Relaxed surfaces of Ni3Sn (P63/mmc)

Miller indices refer to the conventional cell with roughly a = 5.3 Å, c = 4.2 Å. A slab's termination, or an adsorbate's site, needn't be the most stable one. Unless it was free, the lattice is the bulk crystal's, which may come from another functional.

A (0001) slab (12 Ni and 4 Sn atoms), relaxed in RPBE:
16
Lattice="5.3616 0 0 -2.6808 4.6433 0 0 0 20.7216" pbc="T T F"
Sn 2.681 1.548 6.955
Ni 0 1.523 7.219
Ni -1.362 3.882 7.219
Ni 1.362 3.882 7.219
Ni 1.288 0.744 9.264
Ni 4.074 0.744 9.264
Sn 0 3.096 9.34
Ni 2.681 3.156 9.264
Sn 2.681 1.548 11.382
Ni 0 1.487 11.457
Ni -1.393 3.9 11.457
Ni 1.393 3.9 11.457
Ni 1.319 0.761 13.503
Ni 4.043 0.761 13.503
Ni 2.681 3.121 13.503
Sn 0 3.096 13.767

A (0001) slab with C added as an adsorbate (1 C, 12 Ni and 4 Sn atoms), relaxed in RPBE with the first 8 atoms held:
17
Lattice="5.3616 0 0 -2.6808 4.6433 0 0 0 20.7216" pbc="T T F"
Sn 2.681 1.548 5.705
Ni 0 1.523 5.969
Ni -1.362 3.882 5.969
Ni 1.362 3.882 5.969
Ni 1.288 0.744 8.014
Ni 4.074 0.744 8.014
Ni 2.681 3.156 8.014
Sn 0 3.096 8.09
Sn 2.68 1.548 10.111
Ni 0 1.473 10.222
Ni -1.405 3.907 10.221
Ni 1.404 3.907 10.222
Ni 1.327 0.766 12.429
Ni 4.031 0.767 12.43
Sn -0.001 3.095 12.363
Ni 2.68 3.11 12.429
C 2.679 1.548 13.28

A (0001) slab with C added as an adsorbate (1 C, 12 Ni and 4 Sn atoms), relaxed in RPBE with the first 8 atoms held:
17
Lattice="5.3616 0 0 -2.6808 4.6433 0 0 0 20.7216" pbc="T T F"
Sn 2.681 1.548 5.705
Ni 0 1.523 5.969
Ni -1.362 3.882 5.969
Ni 1.362 3.882 5.969
Ni 1.288 0.744 8.014
Ni 4.074 0.744 8.014
Ni 2.681 3.156 8.014
Sn 0 3.096 8.09
Sn 2.681 1.548 10.149
Ni 0 1.463 10.198
Ni -1.414 3.912 10.198
Ni 1.414 3.912 10.198
Sn 0 3.095 12.343
Ni 1.303 0.752 12.457
Ni 4.058 0.752 12.457
Ni 2.681 3.139 12.457
C 0 0 13.425

A (0001) slab with O added as an adsorbate (12 Ni, 1 O and 4 Sn atoms), relaxed in RPBE with the first 8 atoms held:
17
Lattice="5.3616 0 0 -2.6808 4.6433 0 0 0 20.7216" pbc="T T F"
Sn 2.681 1.548 5.705
Ni 0 1.523 5.969
Ni -1.362 3.882 5.969
Ni 1.362 3.882 5.969
Ni 1.288 0.744 8.014
Ni 4.074 0.744 8.014
Ni 2.681 3.156 8.014
Sn 0 3.096 8.09
Sn 2.681 1.548 10.128
Ni 0 1.459 10.215
Ni -1.417 3.914 10.215
Ni 1.417 3.914 10.215
Sn 0 3.096 12.347
Ni 1.359 0.785 12.401
Ni 4.003 0.785 12.401
Ni 2.681 3.074 12.401
O 2.681 1.548 13.512

A (0001) slab with O added as an adsorbate (12 Ni, 1 O and 4 Sn atoms), relaxed in RPBE with the first 8 atoms held:
17
Lattice="5.3616 0 0 -2.6808 4.6433 0 0 0 20.7216" pbc="T T F"
Sn 2.681 1.548 5.705
Ni 0 1.523 5.969
Ni -1.362 3.882 5.969
Ni 1.362 3.882 5.969
Ni 1.288 0.744 8.014
Ni 4.074 0.744 8.014
Ni 2.681 3.156 8.014
Sn 0 3.096 8.09
Ni 0 1.474 10.194
Sn 2.681 1.548 10.154
Ni -1.404 3.906 10.194
Ni 1.404 3.906 10.194
Ni 1.331 0.768 12.375
Ni 4.031 0.768 12.375
Sn 0 3.096 12.372
Ni 2.681 3.107 12.375
O 0 0 13.434

A (0001) slab with O added as an adsorbate (12 Ni, 1 O and 4 Sn atoms), relaxed in RPBE with the first 8 atoms held:
17
Lattice="5.3616 0 0 -2.6808 4.6433 0 0 0 20.7216" pbc="T T F"
Sn 2.681 1.548 5.705
Ni 0 1.523 5.969
Ni -1.362 3.882 5.969
Ni 1.362 3.882 5.969
Ni 1.288 0.744 8.014
Ni 4.074 0.744 8.014
Ni 2.681 3.156 8.014
Sn 0 3.096 8.09
Sn 2.702 1.535 10.133
Ni 0.03 1.498 10.212
Ni -1.422 3.917 10.217
Ni 1.399 3.868 10.212
Ni 4.117 0.719 12.212
Ni 1.386 0.708 12.322
Ni 2.76 3.089 12.322
Sn -0.018 3.106 12.495
O 1.627 2.156 13.518
